Relaxed crystal structures

PdF3 (P321), relaxed in r2SCAN:
{"group": "P321", "cell": {"a": 5.213, "c": 7.256}, "sites": [["Pd", "1a", 0, 0, 0], ["Pd", "2d", "1/3", "2/3", 0.3424], ["F", "3f", 0.6252, 0, 0.5], ["F", "6g", 0.0641, 0.3406, 0.1847]]}

Mn5B6 (Cmmm), relaxed in PBEsol:
{"group": "Cmmm", "cell": {"a": 2.937, "b": 20.068, "c": 2.923}, "sites": [["Mn", "2a", 0, 0, 0], ["Mn", "4i", 0, 0.3842, 0], ["Mn", "4j", 0, 0.197, 0.5], ["B", "4i", 0, 0.276, 0], ["B", "4j", 0, 0.0902, 0.5], ["B", "4j", 0, 0.4577, 0.5]]}

Fe5Zn3 (R-3m), relaxed in r2SCAN:
{"group": "R-3m", "cell": {"a": 4.131, "c": 20.031}, "sites": [["Zn", "3a", 0, 0, 0], ["Zn", "6c", 0, 0, 0.1237], ["Fe", "6c", 0, 0, 0.2531], ["Fe", "6c", 0, 0, 0.3764], ["Fe", "3b", 0, 0, 0.5]]}

V5B6 (Cmmm), relaxed in PBEsol:
{"group": "Cmmm", "cell": {"a": 2.956, "b": 21.065, "c": 3.011}, "sites": [["V", "2a", 0, 0, 0], ["V", "4i", 0, 0.3832, 0], ["V", "4j", 0, 0.1943, 0.5], ["B", "4i", 0, 0.274, 0], ["B", "4j", 0, 0.0852, 0.5], ["B", "4j", 0, 0.4591, 0.5]]}
